Relaxed point defects in ZnCdP4 (P41)

Each is one defect in a periodic cell, named by the atoms that it adds and removes. Nearby atoms may have rearranged, and its site needn't be the most stable one. Unless it was free, the lattice is the bulk crystal's, which may come from another functional.

P in place of one Zn atom (Cd16P65Zn15, charge +3), relaxed in r2SCAN:
96
Lattice="10.3777 0 0 0 10.3777 0 0 0 19.0973" pbc="T T T"
Zn 9.532 4.491 0.934
Zn 4.239 9.701 0.949
P 4.26 4.513 1.046
Zn 9.471 9.67 0.983
P 5.945 1.038 1.135
P 0.77 1.011 1.243
P 0.88 6.174 1.174
P 5.959 6.184 1.203
P 2.373 0.031 2.324
P 7.505 0.062 2.293
P 5.095 2.808 2.345
P 7.563 5.184 2.255
P 0 7.866 2.344
P 5.087 7.926 2.344
P 10.317 2.743 2.36
P 2.424 5.239 2.437
P 1.468 3.639 3.59
P 6.588 3.762 3.602
P 1.452 8.865 3.596
P 6.606 8.863 3.567
Cd 3.231 1.821 3.943
Cd 8.41 1.897 3.896
Cd 8.458 7.072 3.866
Cd 3.301 7.175 4.028
Zn 0.691 4.302 5.826
Zn 5.868 4.301 5.84
Zn 0.671 9.483 5.77
Zn 5.887 9.461 5.796
P 4.193 0.796 5.991
P 9.349 0.816 5.961
P 4.18 5.997 6.029
P 9.347 5.995 5.962
P 5.15 2.39 7.11
P 10.333 2.389 7.091
P 5.154 7.589 7.136
P 10.325 7.585 7.076
P 2.46 10.346 7.124
P 7.661 10.351 7.134
P 2.463 5.168 7.163
P 7.661 5.162 7.151
P 1.497 1.462 8.359
P 6.697 1.464 8.37
P 1.482 6.672 8.367
P 6.707 6.66 8.387
Cd 3.294 3.276 8.677
Cd 8.493 3.282 8.679
Cd 3.284 8.484 8.681
Cd 8.502 8.481 8.667
Zn 0.903 0.683 10.547
Zn 6.089 0.683 10.541
Zn 0.899 5.871 10.539
Zn 6.091 5.873 10.551
P 4.386 4.169 10.755
P 9.576 4.162 10.772
P 4.382 9.359 10.767
P 9.579 9.352 10.762
P 0.044 2.461 11.922
P 5.232 2.465 11.901
P 2.801 5.153 11.866
P 7.996 5.158 11.889
P 0.046 7.648 11.909
P 5.227 7.65 11.913
P 7.994 10.342 11.87
P 2.805 10.351 11.883
P 3.728 1.532 13.134
P 8.911 1.509 13.142
P 3.714 6.704 13.13
P 8.93 6.701 13.152
Cd 1.916 3.321 13.428
Cd 7.1 3.294 13.408
Cd 1.909 8.5 13.422
Cd 7.111 8.489 13.405
Zn 4.505 0.849 15.251
Zn 9.694 0.888 15.281
Zn 4.516 6.09 15.256
Zn 9.745 6.096 15.293
P 6.219 4.395 15.519
P 1.015 9.566 15.534
P 6.238 9.576 15.518
P 1.087 4.378 15.576
P 0.054 2.798 16.639
P 7.949 5.205 16.65
P 5.214 8.005 16.6
P 2.73 0.036 16.666
P 7.941 0.006 16.688
P 5.293 2.819 16.669
P 2.805 5.222 16.732
P 0.056 7.979 16.666
P 3.67 3.602 17.897
P 8.893 3.719 17.905
P 3.695 8.923 17.896
P 8.861 8.875 17.938
Cd 7.032 7.062 18.103
Cd 1.79 1.8 18.207
Cd 7.154 1.88 18.185
Cd 1.921 7.124 18.185

P in place of one Zn atom (Cd16P65Zn15, charge -1), loosely relaxed in r2SCAN:
96
Lattice="10.3777 0 0 0 10.3777 0 0 0 19.0973" pbc="T T T"
P 5.219 4.13 0.834
Zn 9.532 4.482 0.961
Zn 4.32 9.623 1.019
Zn 9.531 9.711 0.961
P 0.903 1.011 1.174
P 0.797 6.215 1.213
P 6.009 0.988 1.297
P 6.218 5.948 1.33
P 2.368 5.142 2.227
P 10.372 2.678 2.315
P 7.607 10.352 2.329
P 2.457 0.035 2.352
P 5.202 7.795 2.356
P 10.358 7.962 2.352
P 5.387 2.787 2.533
P 7.833 5.163 2.535
P 1.421 3.7 3.589
P 1.503 8.85 3.6
P 6.659 8.808 3.592
P 6.919 3.663 3.826
Cd 3.264 6.945 3.79
Cd 8.616 1.752 3.879
Cd 3.292 1.98 3.854
Cd 8.566 7.147 3.963
Zn 5.878 9.481 5.74
Zn 0.671 4.284 5.762
Zn 0.734 9.447 5.768
Zn 5.916 4.317 5.852
P 4.187 0.839 5.958
P 9.402 0.757 6.022
P 4.177 5.982 5.963
P 9.378 6.015 6.05
P 5.16 2.395 7.116
P 10.341 2.375 7.108
P 2.463 5.156 7.135
P 5.143 7.577 7.074
P 7.648 10.338 7.136
P 2.489 10.363 7.123
P 7.668 5.192 7.208
P 10.366 7.591 7.157
P 1.518 1.464 8.37
P 6.701 1.457 8.379
P 1.535 6.65 8.402
P 6.674 6.694 8.394
Cd 3.314 8.48 8.632
Cd 3.299 3.289 8.658
Cd 8.497 3.27 8.663
Cd 8.483 8.488 8.672
Zn 0.865 0.677 10.513
Zn 6.07 0.685 10.54
Zn 6.044 5.879 10.531
Zn 0.89 5.873 10.556
P 4.351 9.375 10.734
P 4.346 4.172 10.766
P 9.55 4.175 10.755
P 9.535 9.365 10.77
P 7.954 5.165 11.84
P 0.006 2.443 11.884
P 5.197 2.457 11.907
P 2.776 5.165 11.889
P 5.199 7.675 11.883
P 10.375 7.655 11.918
P 2.76 10.344 11.85
P 7.96 10.354 11.89
P 3.695 1.495 13.133
P 8.842 6.725 13.116
P 3.694 6.751 13.113
P 8.898 1.518 13.153
Cd 1.878 3.281 13.404
Cd 7.087 3.318 13.411
Cd 1.857 8.529 13.457
Cd 7.038 8.524 13.451
Zn 4.451 0.863 15.308
Zn 4.461 6.135 15.256
Zn 9.54 6.117 15.29
Zn 9.607 0.916 15.372
P 0.804 4.396 15.37
P 6.157 4.413 15.457
P 0.953 9.59 15.563
P 6.16 9.555 15.573
P 2.548 5.276 16.405
P 5.078 2.855 16.51
P 10.368 2.822 16.636
P 10.318 8 16.642
P 2.675 0.046 16.727
P 7.83 5.221 16.683
P 5.172 7.97 16.691
P 7.805 0.084 16.763
P 3.609 3.967 17.713
P 8.81 3.727 17.908
P 3.614 8.892 17.945
P 8.79 8.925 17.941
Cd 1.819 7.011 18.142
Cd 1.952 2.079 18.195
Cd 6.844 2.074 18.24
Cd 7.013 7.053 18.247

P in place of one Zn atom (Cd16P65Zn15, charge +2, atomic moments summing to 0.6 μB), loosely relaxed in r2SCAN:
96
Lattice="10.3777 0 0 0 10.3777 0 0 0 19.0973" pbc="T T T"
Zn 9.527 4.499 0.947
Zn 4.246 9.71 0.947
Zn 9.477 9.696 0.971
P 5.921 1.087 1.133
P 4.227 4.6 1.061
P 0.789 1.034 1.222
P 0.878 6.179 1.228
P 5.981 6.194 1.255
P 2.378 0.048 2.318
P 7.492 0.095 2.27
P 5.077 2.881 2.341
P 7.59 5.207 2.311
P 10.368 7.905 2.348
P 10.314 2.742 2.363
P 5.089 7.946 2.363
P 2.375 5.267 2.545
P 1.422 3.64 3.648
P 6.601 3.764 3.619
P 1.441 8.902 3.599
P 6.612 8.899 3.563
Cd 3.234 1.859 3.919
Cd 8.408 1.898 3.887
Cd 8.468 7.115 3.884
Cd 3.284 7.207 4.033
Zn 0.67 4.299 5.838
Zn 5.863 4.32 5.835
Zn 0.659 9.502 5.77
Zn 5.879 9.478 5.781
P 4.183 0.815 5.979
P 9.333 0.826 5.969
P 4.17 6.012 6.028
P 9.345 6.01 5.975
P 5.142 2.401 7.106
P 10.316 2.392 7.109
P 5.154 7.599 7.128
P 10.326 7.598 7.089
P 2.455 10.36 7.117
P 7.645 10.357 7.138
P 2.455 5.177 7.166
P 7.655 5.174 7.156
P 1.493 1.467 8.362
P 6.682 1.471 8.374
P 1.485 6.682 8.376
P 6.698 6.672 8.389
Cd 3.287 3.284 8.674
Cd 8.478 3.286 8.681
Cd 3.286 8.497 8.666
Cd 8.493 8.489 8.668
Zn 0.9 0.68 10.54
Zn 6.089 0.679 10.543
Zn 0.9 5.871 10.541
Zn 6.09 5.871 10.548
P 4.388 4.16 10.756
P 9.581 4.157 10.763
P 9.578 9.347 10.761
P 4.385 9.35 10.758
P 0.047 2.451 11.917
P 5.228 2.452 11.905
P 2.803 5.146 11.867
P 8.003 5.155 11.87
P 0.045 7.642 11.911
P 5.229 7.645 11.909
P 2.801 10.337 11.866
P 7.996 10.335 11.872
P 3.724 1.505 13.132
P 8.926 1.493 13.148
P 3.722 6.697 13.13
P 8.934 6.687 13.15
Cd 1.919 3.303 13.426
Cd 7.123 3.288 13.384
Cd 1.913 8.49 13.419
Cd 7.117 8.472 13.405
Zn 4.521 0.819 15.241
Zn 9.7 0.852 15.3
Zn 4.523 6.073 15.26
Zn 9.733 6.081 15.306
P 6.248 4.387 15.473
P 1.027 9.53 15.54
P 6.237 9.53 15.518
P 1.062 4.361 15.553
P 5.312 2.756 16.536
P 0.058 2.775 16.638
P 5.226 7.967 16.621
P 2.743 0.005 16.662
P 2.807 5.169 16.688
P 7.945 5.19 16.662
P 0.071 7.949 16.682
P 7.934 10.354 16.688
P 3.747 3.566 17.803
P 8.894 3.7 17.909
P 3.697 8.892 17.901
P 8.87 8.856 17.939
Cd 7.116 1.878 18.147
Cd 7.039 7.036 18.145
Cd 1.856 1.825 18.189
Cd 1.945 7.045 18.197
